Relaxed surfaces of Cs8OHN21 (Pmm2)

Miller indices refer to the conventional cell with roughly a = 9.2 Å, b = 9.2 Å, c = 8.2 Å. A slab's termination, or an adsorbate's site, needn't be the most stable one. Unless it was free, the lattice is the bulk crystal's, which may come from another functional.

A (011) slab (16 Cs, 2 H, 42 N and 2 O atoms), relaxed in r2SCAN with the first 30 atoms held:
62
Lattice="9.0584 0 0 0 12.3875 0 0 0 27.5111" pbc="T T F"
O 0 0.963 11.424
N 4.529 11.687 11.53
N 4.529 5.414 11.622
H 0 0.326 12.148
Cs 2.055 3.157 12.197
Cs 7.004 3.157 12.197
Cs 2.355 9.368 12.241
Cs 6.704 9.368 12.241
N 4.529 0.183 12.31
N 0 6.377 12.31
N 1.178 6.375 12.313
N 7.88 6.375 12.313
N 4.529 6.295 12.404
N 4.529 1.07 13.087
N 4.529 7.183 13.178
N 0 9.225 14.333
N 0 2.697 14.712
N 0 10.105 15.113
N 3.351 3.762 15.283
N 4.529 3.765 15.28
N 5.708 3.762 15.283
N 3.351 9.963 15.275
N 4.529 9.962 15.276
N 5.707 9.963 15.275
Cs 2.355 0.661 15.478
Cs 6.704 0.661 15.478
N 0 3.581 15.489
Cs 2.055 6.901 15.49
Cs 7.004 6.901 15.49
N 0 10.992 15.887
N 0 2.145 8.283
N 0 3.058 9.012
Cs 2.337 5.967 9.235
Cs 6.722 5.967 9.235
N 0 7.92 9.161
N 3.35 9.117 9.286
N 4.529 9.121 9.285
N 5.709 9.117 9.286
N 3.351 2.87 9.353
N 4.529 2.869 9.356
N 5.707 2.87 9.353
Cs 1.996 12.373 9.358
Cs 7.063 12.373 9.358
N 0 3.989 9.747
N 0 8.979 9.658
N 0 10.043 10.173
N 0 4.465 16.273
O 0 7.937 17.665
N 4.529 6.036 17.933
N 4.529 11.955 17.853
N 4.529 0.73 18.016
N 4.529 1.901 18.132
Cs 2.037 10.057 18.236
Cs 7.021 10.057 18.236
Cs 2.309 3.882 18.28
Cs 6.749 3.882 18.28
H 0 7.176 18.255
N 0 0.916 18.443
N 1.179 0.916 18.445
N 7.88 0.916 18.445
N 4.529 7.129 18.386
N 4.529 8.215 18.826

A (011) slab (16 Cs, 2 H, 42 N and 2 O atoms), relaxed in r2SCAN with the first 30 atoms held:
62
Lattice="9.0584 0 0 0 12.3875 0 0 0 27.3658" pbc="T T F"
N 0 1.116 11.478
N 0 8.524 11.879
N 3.351 2.181 12.049
N 4.529 2.185 12.045
N 5.708 2.181 12.049
N 3.351 8.382 12.041
N 4.529 8.381 12.042
N 5.707 8.382 12.041
Cs 2.355 11.467 12.244
Cs 6.704 11.467 12.244
N 0 2 12.255
Cs 2.055 5.32 12.256
Cs 7.004 5.32 12.256
N 0 9.411 12.653
N 0 2.884 13.033
O 0 6.366 14.333
N 4.529 4.703 14.439
N 4.529 10.817 14.531
Cs 2.355 2.384 15.15
Cs 6.704 2.384 15.15
H 0 5.729 15.057
Cs 2.055 8.56 15.105
Cs 7.004 8.56 15.105
N 4.529 5.587 15.219
N 0 11.781 15.219
N 1.178 11.778 15.222
N 7.88 11.778 15.222
N 4.529 11.698 15.313
N 4.529 6.473 15.996
N 4.529 0.198 16.087
H 0 11.543 7.717
O 0 12.124 8.484
N 4.529 9.825 8.631
N 4.529 3.696 8.789
Cs 2.118 1.577 8.999
Cs 6.94 1.577 8.999
Cs 2.339 7.681 9.009
Cs 6.72 7.681 9.009
N 0 4.757 9.221
N 1.179 4.756 9.222
N 7.879 4.756 9.222
N 4.529 10.817 9.258
N 4.529 4.696 9.389
N 4.529 11.814 9.891
N 4.529 5.717 9.999
N 0 7.649 11.094
N 0 4.094 17.295
N 0 2.926 17.454
N 0 1.757 17.569
N 0 8.017 17.858
N 3.35 9.045 18.112
N 4.529 9.045 18.108
N 5.708 9.045 18.112
N 3.35 2.951 18.213
N 4.529 2.95 18.213
N 5.709 2.951 18.213
Cs 2.275 5.999 18.188
Cs 6.783 5.999 18.188
Cs 2.284 12.105 18.25
Cs 6.775 12.105 18.25
N 0 9.089 18.353
N 0 10.155 18.838

A (101) slab (16 Cs, 2 H, 42 N and 2 O atoms), relaxed in r2SCAN with the first 31 atoms held:
62
Lattice="9.3015 0 0 0 12.2061 0 0 0 27.0588" pbc="T T F"
N 0 1.578 11.218
O 0 6.111 11.237
N 0 0.705 12.009
Cs 2.157 4.004 11.969
Cs 7.144 4.004 11.969
H 0 6.757 11.953
Cs 2.451 10.032 12.066
Cs 6.851 10.032 12.066
N 3.473 0.879 12.202
N 4.651 0.882 12.205
N 5.829 0.879 12.202
N 3.474 6.998 12.22
N 4.651 6.998 12.219
N 5.828 6.998 12.22
N 0 12.036 12.797
N 4.651 4.327 14.262
N 4.651 10.52 14.362
N 0 9.404 14.884
N 1.177 9.401 14.88
N 8.125 9.401 14.88
N 4.651 3.449 15.048
N 0 3.541 15.149
N 1.179 3.539 15.147
N 8.123 3.539 15.147
N 4.651 9.643 15.148
Cs 2.451 6.537 15.222
Cs 6.851 6.537 15.222
Cs 2.157 0.331 15.287
Cs 7.144 0.331 15.287
N 4.651 2.578 15.841
N 4.651 8.772 15.941
N 4.651 2.713 8.905
N 0 3.785 8.872
N 1.178 3.783 8.869
N 8.123 3.783 8.869
Cs 2.304 0.821 9.053
Cs 6.998 0.821 9.053
N 0 9.959 9.197
N 1.179 9.959 9.197
N 8.123 9.959 9.197
Cs 2.189 6.788 9.252
Cs 7.112 6.788 9.252
N 4.651 3.774 9.405
N 4.651 8.726 9.491
N 4.651 9.899 9.551
N 4.651 11.073 9.659
N 4.651 4.834 9.925
O 0 11.544 17.28
N 0 7.19 17.443
N 0 6.098 17.886
Cs 2.117 9.532 17.938
Cs 7.185 9.532 17.938
Cs 2.46 3.246 18.075
Cs 6.842 3.246 18.075
H 0 12.1 18.068
N 3.472 6.249 18.226
N 5.83 6.249 18.226
N 4.651 6.253 18.227
N 0 5.004 18.314
N 3.472 0.231 18.369
N 4.651 0.231 18.369
N 5.829 0.231 18.369

A (110) slab (16 Cs, 2 H, 42 N and 2 O atoms), relaxed in r2SCAN with the first 31 atoms held:
62
Lattice="8.1813 0 0 0 12.9835 0 0 0 27.8026" pbc="T T F"
N 1.985 5.326 11.434
N 5.845 0.499 11.458
N 6.326 6.992 11.457
Cs 0.067 2.635 12.245
Cs 4.179 3.055 12.256
N 1.98 6.148 12.279
N 6.331 6.148 12.279
Cs 4.179 9.241 12.302
Cs 0.067 9.661 12.312
O 0.936 12.64 12.279
H 1.9 12.64 12.279
N 5.849 12.64 12.279
N 6.326 5.304 13.101
N 1.985 6.97 13.123
N 5.845 11.797 13.1
N 6.065 1.994 14.68
N 2.114 3.661 14.701
N 6.21 8.486 14.679
N 2.26 10.151 14.702
Cs 0.067 12.528 15.256
Cs 4.179 6.089 15.372
N 2.116 2.816 15.524
N 6.066 2.816 15.524
N 2.259 9.308 15.524
N 6.206 9.308 15.524
Cs 4.179 12.527 15.676
Cs 0.067 6.088 15.791
N 2.114 1.972 16.346
N 2.26 8.465 16.345
N 6.065 3.638 16.367
N 6.21 10.13 16.368
N 2.15 3.909 8.237
N 6.535 2.044 8.313
N 6.113 8.457 8.341
Cs 4.383 12.838 8.749
N 2.24 3.005 8.975
Cs 0.033 6.122 9.021
N 6.365 2.915 9.076
Cs 4.179 6.112 9.09
N 6.152 9.383 9.059
N 2.44 10.589 9.377
Cs 0.173 12.711 9.512
N 2.262 9.45 9.592
N 2.333 2.09 9.722
N 2.089 8.312 9.849
N 6.19 10.319 9.784
N 6.199 3.797 9.851
O 2.078 5.036 17.813
N 6.235 0.47 18.008
N 2.097 11.67 18.038
N 6.154 7.088 18.162
H 2.238 5.834 18.327
Cs 0.103 2.978 18.645
Cs 0.076 9.405 18.607
Cs 4.045 3.032 18.711
Cs 4.19 9.419 18.724
N 6.246 12.511 18.718
N 2.09 12.628 18.743
N 6.173 6.149 18.888
N 2.087 0.584 19.434
N 6.253 11.569 19.423
N 6.194 5.225 19.605

A (001) slab (16 Cs, 2 H, 42 N and 2 O atoms), relaxed in r2SCAN with the first 22 atoms held:
62
Lattice="9.0584 0 0 0 9.3015 0 0 0 32.6135" pbc="T T F"
Cs 2.055 2.157 14.324
Cs 7.004 2.157 14.324
Cs 2.055 7.144 14.324
Cs 7.004 7.144 14.324
O 0 0 15.193
H 0 0 16.157
N 3.351 4.651 16.242
N 4.529 4.651 16.237
N 5.708 4.651 16.242
N 4.529 0 16.373
N 4.529 1.179 16.371
N 4.529 8.123 16.371
N 0 3.474 16.517
N 0 4.651 16.517
N 0 5.828 16.517
Cs 2.355 2.451 18.437
Cs 6.704 2.451 18.437
Cs 2.355 6.851 18.437
Cs 6.704 6.851 18.437
N 0 0 20.107
N 0 1.177 20.102
N 0 8.125 20.102
N 4.529 0 8.574
N 4.529 1.177 8.576
N 0 3.473 8.637
N 0 4.651 8.633
N 0 5.828 8.637
N 4.529 8.125 8.576
Cs 2.328 2.399 10.246
Cs 6.731 2.399 10.246
Cs 2.328 6.903 10.246
Cs 6.731 6.903 10.246
N 0 0 12.028
N 0 1.176 12.024
N 0 8.125 12.024
N 3.352 0 12.274
N 4.529 0 12.273
N 5.707 0 12.274
N 0 4.651 12.375
N 1.178 4.651 12.38
N 7.88 4.651 12.38
N 4.529 3.472 12.489
N 4.529 4.651 12.494
N 4.529 5.829 12.489
N 3.351 0 20.495
N 4.529 0 20.494
N 5.707 0 20.495
N 0 4.651 20.541
N 1.178 4.651 20.548
N 7.88 4.651 20.548
N 4.529 3.473 20.683
N 4.529 4.651 20.689
N 4.529 5.828 20.683
Cs 2.041 2.169 22.481
Cs 7.018 2.169 22.481
Cs 2.041 7.133 22.481
Cs 7.018 7.133 22.481
O 0 0 23.348
N 3.351 4.651 23.94
N 4.529 4.651 23.941
N 5.707 4.651 23.94
H 0 0 24.313
